Relaxed structures: P-3m1 Sm2O2S(0001) on Fd-3m Si(111)

7 cells of Sm2O2S(0001) on 7 of Si(111), with [5-1-40] along [2-31]; the film is strained by −1.3% and −1.3% in the plane and +1.0% along its normal. The learned potential PET-MAD placed the film on the substrate, for up to three pairs of terminations. DFT then relaxed up to 6 Å on each side of the interface, with the rest of the substrate held and the rest of the film rigid, and the same atoms of each slab alone.

The interface (7 H, 42 O, 21 S, 112 Si and 42 Sm atoms), relaxed in r2SCAN+rVV10:
224
Lattice="-1.9202 9.9774 0 -7.6806 -6.6516 0 0 0 60.48" pbc="T T F"
H -5.749 -3.32 7.937
H -7.669 0.006 7.937
H -3.829 0.006 7.937
H -9.589 3.332 7.937
H -5.749 3.332 7.937
H -1.909 3.332 7.937
H -3.829 6.657 7.937
Si -5.752 -3.322 9.431
Si -7.672 0.004 9.431
Si -3.832 0.004 9.431
Si -9.592 3.33 9.431
Si -5.752 3.33 9.431
Si -1.911 3.33 9.431
Si -3.832 6.655 9.431
Si -7.673 -2.215 10.187
Si -3.833 -2.215 10.187
Si -5.753 1.111 10.187
Si -1.913 1.111 10.187
Si -7.673 4.437 10.187
Si -3.833 4.437 10.187
Si -1.912 7.763 10.187
Si -7.671 -2.214 12.536
Si -3.831 -2.214 12.536
Si -5.751 1.112 12.536
Si -1.911 1.112 12.536
Si -7.671 4.438 12.536
Si -3.831 4.438 12.536
Si -1.911 7.764 12.536
Si -7.671 -4.431 13.315
Si -5.751 -1.106 13.315
Si -1.911 -1.106 13.315
Si -7.671 2.22 13.315
Si -3.831 2.22 13.315
Si -5.751 5.546 13.315
Si -1.91 5.546 13.315
Si -7.681 -4.434 15.662
Si -5.76 -1.109 15.662
Si -1.92 -1.109 15.662
Si -7.681 2.217 15.662
Si -3.84 2.217 15.662
Si -5.76 5.543 15.662
Si -1.92 5.543 15.662
Si -5.76 -3.326 16.446
Si -7.681 0 16.446
Si -3.84 0 16.446
Si 0 0 16.446
Si -5.76 3.326 16.446
Si -1.92 3.326 16.446
Si -3.84 6.652 16.446
Si -5.76 -3.326 18.798
Si -7.681 0 18.798
Si -3.84 0 18.798
Si 0 0 18.798
Si -5.76 3.326 18.798
Si -1.92 3.326 18.798
Si -3.84 6.652 18.798
Si -7.681 -2.217 19.582
Si -3.84 -2.217 19.582
Si -5.76 1.109 19.582
Si -1.92 1.109 19.582
Si -7.681 4.434 19.582
Si -3.84 4.434 19.582
Si -1.92 7.76 19.582
Si -7.681 -2.217 21.933
Si -3.84 -2.217 21.933
Si -5.76 1.109 21.933
Si -1.92 1.109 21.933
Si -7.681 4.434 21.933
Si -3.84 4.434 21.933
Si -1.92 7.76 21.933
Si -7.681 -4.434 22.717
Si -5.76 -1.109 22.717
Si -1.92 -1.109 22.717
Si -7.681 2.217 22.717
Si -3.84 2.217 22.717
Si -5.76 5.543 22.717
Si -1.92 5.543 22.717
Si -7.681 -4.434 25.069
Si -5.76 -1.109 25.069
Si -1.92 -1.109 25.069
Si -7.681 2.217 25.069
Si -3.84 2.217 25.069
Si -5.76 5.543 25.069
Si -1.92 5.543 25.069
Si -5.76 -3.326 25.853
Si -7.681 0 25.853
Si -3.84 0 25.853
Si 0 0 25.853
Si -5.76 3.326 25.853
Si -1.92 3.326 25.853
Si -3.84 6.652 25.853
Si -7.674 -6.626 28.215
Si -5.762 -3.327 28.184
Si -7.657 -0.021 28.216
Si -3.819 0.016 28.22
Si -5.754 3.299 28.22
Si -1.948 3.332 28.22
Si -3.867 6.64 28.213
Si -1.921 7.757 28.876
Si -7.686 -2.256 28.969
Si -3.869 -2.199 28.965
Si -5.743 1.08 29.042
Si -1.904 1.134 29.042
Si -7.647 4.448 28.969
Si -3.871 4.433 29.043
Si -1.917 7.756 31.186
Si -7.747 -2.294 31.322
Si -3.867 -2.123 31.318
Si -7.58 4.409 31.322
Si -5.747 1.115 31.426
Si -1.931 1.106 31.426
Si -3.832 4.421 31.427
Si -1.874 -1.145 32.037
Si -7.727 2.189 32.032
Si -1.911 5.595 32.04
Si -7.571 -4.54 32.142
Si -5.898 -1.156 32.142
Si -5.722 5.685 32.143
Si -3.837 2.214 32.331
O -7.308 -4.721 33.86
O -6.186 -1.298 33.859
O -5.702 6.005 33.86
O -3.031 0.074 34.581
O -6.098 2.576 34.579
O -2.4 3.982 34.583
O -1.922 7.754 34.604
Sm -5.139 0.591 34.877
Sm -1.791 1.898 34.874
Sm -8.246 2.806 34.899
Sm -4.598 4.144 34.876
Sm -1.126 5.727 34.902
Sm -4.077 8.077 34.899
Sm -5.761 -3.332 34.965
S -7.895 -3.027 36.767
S -4.433 -1.639 36.768
S -0.817 -0.105 36.808
S -7.362 0.749 36.809
S -6.882 4.645 36.767
S -3.352 5.99 36.809
S -3.843 2.211 36.867
Sm -7.135 -5.072 38.708
Sm -6.586 -1.276 38.708
Sm -3.018 0.152 38.705
Sm -6.041 2.524 38.705
Sm -2.475 3.956 38.705
Sm -5.493 6.328 38.708
Sm -1.924 7.754 38.687
O -5.765 -3.333 39.315
O -5.216 0.468 39.315
O -1.65 1.894 39.315
O -8.233 2.844 39.315
O -4.667 4.269 39.315
O -1.101 5.694 39.315
O -4.119 8.07 39.315
O -7.137 -5.074 41.069
O -6.588 -1.273 41.069
O -3.022 0.152 41.069
O -6.04 2.528 41.069
O -2.474 3.953 41.069
O -5.491 6.329 41.069
O -1.925 7.754 41.069
Sm -5.765 -3.332 41.684
Sm -5.216 0.469 41.684
Sm -1.65 1.894 41.684
Sm -8.234 2.844 41.684
Sm -4.668 4.27 41.684
Sm -1.102 5.695 41.684
Sm -4.119 8.071 41.684
S -7.959 -3.015 43.586
S -4.393 -1.59 43.586
S -0.827 -0.165 43.586
S -7.41 0.786 43.586
S -3.844 2.211 43.586
S -6.862 4.586 43.586
S -3.296 6.012 43.586
Sm -7.136 -5.075 45.49
Sm -6.588 -1.274 45.49
Sm -3.022 0.152 45.49
Sm -6.039 2.527 45.49
Sm -2.473 3.952 45.49
Sm -5.49 6.328 45.49
Sm -1.925 7.753 45.49
O -5.765 -3.333 46.104
O -5.216 0.468 46.104
O -1.65 1.894 46.104
O -8.233 2.844 46.104
O -4.667 4.269 46.104
O -1.101 5.694 46.104
O -4.119 8.07 46.104
O -7.137 -5.074 47.859
O -6.588 -1.273 47.859
O -3.022 0.152 47.859
O -6.04 2.528 47.859
O -2.474 3.953 47.859
O -5.491 6.329 47.859
O -1.925 7.754 47.859
Sm -5.768 -3.334 48.403
Sm -5.219 0.467 48.403
Sm -1.653 1.893 48.403
Sm -8.237 2.843 48.403
Sm -4.671 4.268 48.403
Sm -1.105 5.694 48.403
Sm -4.122 8.069 48.403
S -7.962 -3.016 50.265
S -4.396 -1.59 50.265
S -0.83 -0.165 50.265
S -7.413 0.785 50.265
S -3.847 2.21 50.265
S -6.865 4.586 50.265
S -3.299 6.011 50.265
Sm -7.139 -5.076 52.128
Sm -6.59 -1.275 52.128
Sm -3.024 0.15 52.128
Sm -6.042 2.526 52.128
Sm -2.476 3.951 52.128
Sm -5.493 6.326 52.128
Sm -1.927 7.752 52.128
O -5.766 -3.334 52.702
O -5.218 0.467 52.702
O -1.651 1.892 52.702
O -8.235 2.843 52.702
O -4.669 4.268 52.702
O -1.103 5.693 52.702
O -4.12 8.069 52.702

The strained slab of P-3m1 Sm2O2S(0001) alone (42 O, 21 S and 42 Sm atoms), relaxed in r2SCAN+rVV10:
105
Lattice="-1.9202 9.9774 0 -7.6806 -6.6516 0 0 0 32" pbc="T T F"
O -7.15 -5.083 6.696
O -6.601 -1.282 6.696
O -3.035 0.143 6.696
O -6.052 2.519 6.696
O -2.486 3.944 6.696
O -5.504 6.32 6.696
O -1.938 7.745 6.696
Sm -5.778 -3.341 7.309
Sm -2.212 -1.915 7.309
Sm -5.229 0.46 7.309
Sm -1.663 1.885 7.309
Sm -8.247 2.836 7.309
Sm -4.681 4.261 7.309
Sm -1.115 5.686 7.309
S -7.973 -3.024 9.216
S -4.407 -1.599 9.216
S -0.841 -0.173 9.216
S -7.424 0.777 9.216
S -3.858 2.202 9.216
S -6.875 4.578 9.216
S -3.309 6.003 9.216
Sm -7.15 -5.083 11.119
Sm -6.601 -1.282 11.119
Sm -3.035 0.143 11.119
Sm -6.052 2.519 11.119
Sm -2.486 3.944 11.119
Sm -5.504 6.32 11.119
Sm -1.938 7.745 11.119
O -5.778 -3.341 11.728
O -2.212 -1.915 11.728
O -5.229 0.46 11.728
O -1.663 1.885 11.728
O -8.247 2.836 11.728
O -4.681 4.261 11.728
O -1.115 5.686 11.728
O -7.151 -5.082 13.483
O -6.602 -1.281 13.483
O -3.036 0.144 13.483
O -6.053 2.519 13.483
O -2.487 3.945 13.483
O -5.505 6.32 13.483
O -1.939 7.746 13.483
Sm -5.778 -3.34 14.097
Sm -2.212 -1.915 14.097
Sm -5.23 0.461 14.097
Sm -1.664 1.886 14.097
Sm -8.247 2.836 14.097
Sm -4.681 4.261 14.097
Sm -1.115 5.687 14.097
S -7.972 -3.024 16
S -4.406 -1.598 16
S -0.84 -0.173 16
S -7.424 0.777 16
S -3.858 2.203 16
S -6.875 4.578 16
S -3.309 6.004 16
Sm -7.15 -5.083 17.904
Sm -6.601 -1.282 17.904
Sm -3.035 0.143 17.904
Sm -6.053 2.519 17.904
Sm -2.487 3.944 17.904
Sm -5.504 6.32 17.904
Sm -1.938 7.745 17.904
O -5.778 -3.341 18.517
O -2.212 -1.915 18.517
O -5.229 0.46 18.517
O -1.663 1.885 18.517
O -8.247 2.836 18.517
O -4.681 4.261 18.517
O -1.115 5.686 18.517
O -7.151 -5.082 20.272
O -6.602 -1.281 20.272
O -3.036 0.144 20.272
O -6.053 2.519 20.272
O -2.487 3.945 20.272
O -5.505 6.32 20.272
O -1.939 7.746 20.272
Sm -5.781 -3.342 20.816
Sm -2.215 -1.917 20.816
Sm -5.233 0.459 20.816
Sm -1.667 1.884 20.816
Sm -8.25 2.835 20.816
Sm -4.684 4.26 20.816
Sm -1.118 5.685 20.816
S -7.975 -3.024 22.678
S -4.409 -1.599 22.678
S -0.843 -0.173 22.678
S -7.427 0.777 22.678
S -3.861 2.202 22.678
S -6.878 4.578 22.678
S -3.312 6.003 22.678
Sm -7.152 -5.085 24.541
Sm -6.604 -1.284 24.541
Sm -3.038 0.142 24.541
Sm -6.055 2.517 24.541
Sm -2.489 3.943 24.541
Sm -5.506 6.318 24.541
Sm -1.94 7.744 24.541
O -5.779 -3.342 25.115
O -2.213 -1.917 25.115
O -5.231 0.459 25.115
O -1.665 1.884 25.115
O -8.248 2.834 25.115
O -4.682 4.26 25.115
O -1.116 5.685 25.115
